Relaxed structures: Pnnm OsP2(101) on Cmce Ba2PdF6(100)

1 cell of OsP2(101) on 1 of Ba2PdF6(100), with [010] along [001]; the film is strained by +4.6% and +4.2% in the plane and −0.1% along its normal. The learned potential PET-MAD placed the film on the substrate, for up to three pairs of terminations. DFT then relaxed up to 6 Å on each side of the interface, with the rest of the substrate held and the rest of the film rigid, and the same atoms of each slab alone.

The interface (12 Ba, 36 F, 18 Os, 36 P and 6 Pd atoms), relaxed in r2SCAN+rVV10:
108
Lattice="6.1398 0 0 0 6.141 0 0 0 61.44" pbc="T T F"
F 1.495 1.486 6.945
F 4.655 4.646 6.95
Ba 0.005 3.067 8.168
Ba 3.072 6.137 8.168
F 5.14 1 9.514
F 1.003 5.144 9.509
F 2.086 2.078 9.572
F 4.071 4.059 9.578
Pd 0.001 0 10.923
Pd 3.074 3.067 10.952
F 5.154 0.982 12.338
F 2.084 2.089 12.338
F 4.056 4.052 12.338
F 0.986 5.159 12.338
Ba 3.07 0 13.667
Ba 0 3.071 13.667
F 1.535 1.502 15.197
F 4.605 1.568 15.197
F 1.535 4.573 15.197
F 4.605 4.639 15.197
Ba 0 0 16.726
Ba 3.07 3.071 16.726
F 4.056 0.982 18.056
F 0.986 2.089 18.056
F 5.154 4.052 18.056
F 2.084 5.159 18.056
Pd 3.07 0 19.459
Pd 0 3.071 19.459
F 4.056 0.982 20.863
F 0.986 2.089 20.863
F 5.154 4.052 20.863
F 2.084 5.159 20.863
Ba 0 0 22.192
Ba 3.07 3.071 22.192
F 1.535 1.502 23.722
F 4.605 1.568 23.722
F 1.535 4.573 23.722
F 4.605 4.639 23.722
Ba 3.07 0 25.251
Ba 0 3.071 25.251
F 3.878 3.876 26.385
F 5.162 0.952 26.584
F 0.997 5.125 26.616
F 1.936 1.936 26.716
Pd 3.025 3.028 27.945
Pd 6.099 6.08 28.008
F 4.114 4.124 29.158
F 5.021 0.92 29.38
F 0.923 5.041 29.427
F 2.183 2.184 29.526
Ba 6.039 2.946 30.626
Ba 2.976 6.069 30.665
F 0.81 0.9 31.813
F 4.567 4.498 31.862
P 3.453 1.829 33.425
P 1.944 4.878 33.766
Os 1.176 1.012 33.943
Os 4.088 4.156 33.987
P 4.959 0.293 34.23
P 0.344 3.278 34.206
P 1.923 0.28 36.001
P 3.412 3.33 36.006
Os 1.117 2.587 36.383
Os 4.216 5.667 36.412
P 4.976 1.808 36.787
P 0.338 4.886 36.814
P 1.9 1.809 38.499
P 3.428 4.874 38.496
Os 4.198 1.039 38.909
Os 1.128 4.114 38.91
P 0.364 0.276 39.319
P 4.961 3.346 39.321
P 3.428 0.263 41.033
P 1.9 3.339 41.036
Os 4.198 2.57 41.446
Os 1.128 5.644 41.446
P 0.364 1.806 41.855
P 4.961 4.877 41.858
P 3.428 1.793 43.569
P 1.9 4.869 43.572
Os 1.128 1.034 43.983
Os 4.198 4.1 43.982
P 4.961 0.266 44.394
P 0.364 3.336 44.391
P 1.9 0.259 46.108
P 3.428 3.324 46.105
Os 1.128 2.564 46.519
Os 4.198 5.63 46.518
P 4.961 1.796 46.93
P 0.364 4.867 46.927
P 1.9 1.789 48.644
P 3.428 4.854 48.642
Os 4.198 1.02 49.055
Os 1.128 4.094 49.055
P 0.364 0.256 49.464
P 4.961 3.326 49.467
P 3.412 0.271 51.162
P 1.915 3.346 51.163
Os 4.182 2.564 51.563
Os 1.144 5.638 51.563
P 0.353 1.81 51.955
P 4.973 4.878 51.955
P 3.432 1.903 53.869
P 1.9 4.976 53.867
Os 1.021 1.135 53.984
Os 4.314 4.204 53.987
P 5.034 0.299 54.343
P 0.3 3.367 54.346

The strained slab of Pnnm OsP2(101) alone (18 Os and 36 P atoms), relaxed in r2SCAN+rVV10:
54
Lattice="6.1398 0 0 0 6.141 0 0 0 34.56" pbc="T T F"
P 3.365 1.808 6.922
P 1.948 4.878 6.923
Os 1.239 0.977 7.282
Os 4.075 4.047 7.282
P 4.987 0.189 7.441
P 0.327 3.259 7.441
P 1.925 0.313 9.329
P 3.389 3.382 9.329
Os 1.102 2.642 9.697
Os 4.213 5.712 9.696
P 4.974 1.841 10.091
P 0.34 4.913 10.091
P 1.894 1.85 11.797
P 3.422 4.915 11.794
Os 4.192 1.081 12.207
Os 1.122 4.155 12.208
P 0.358 0.317 12.616
P 4.955 3.387 12.619
P 3.422 0.304 14.33
P 1.894 3.38 14.333
Os 4.192 2.611 14.743
Os 1.122 5.685 14.744
P 0.358 1.847 15.152
P 4.955 4.918 15.155
P 3.422 1.835 16.867
P 1.894 4.91 16.87
Os 1.122 1.075 17.28
Os 4.192 4.141 17.28
P 4.955 0.307 17.692
P 0.358 3.378 17.689
P 1.894 0.3 19.406
P 3.422 3.365 19.403
Os 1.122 2.605 19.817
Os 4.192 5.671 19.816
P 4.955 1.837 20.228
P 0.358 4.908 20.225
P 1.894 1.83 21.942
P 3.422 4.895 21.939
Os 4.192 1.061 22.352
Os 1.122 4.135 22.353
P 0.358 0.297 22.761
P 4.955 3.368 22.764
P 3.406 0.312 24.459
P 1.909 3.387 24.461
Os 4.176 2.605 24.861
Os 1.139 5.679 24.86
P 0.347 1.851 25.253
P 4.968 4.919 25.253
P 3.427 1.944 27.166
P 1.895 5.017 27.164
Os 1.015 1.176 27.282
Os 4.309 4.245 27.285
P 5.029 0.34 27.641
P 0.295 3.408 27.644
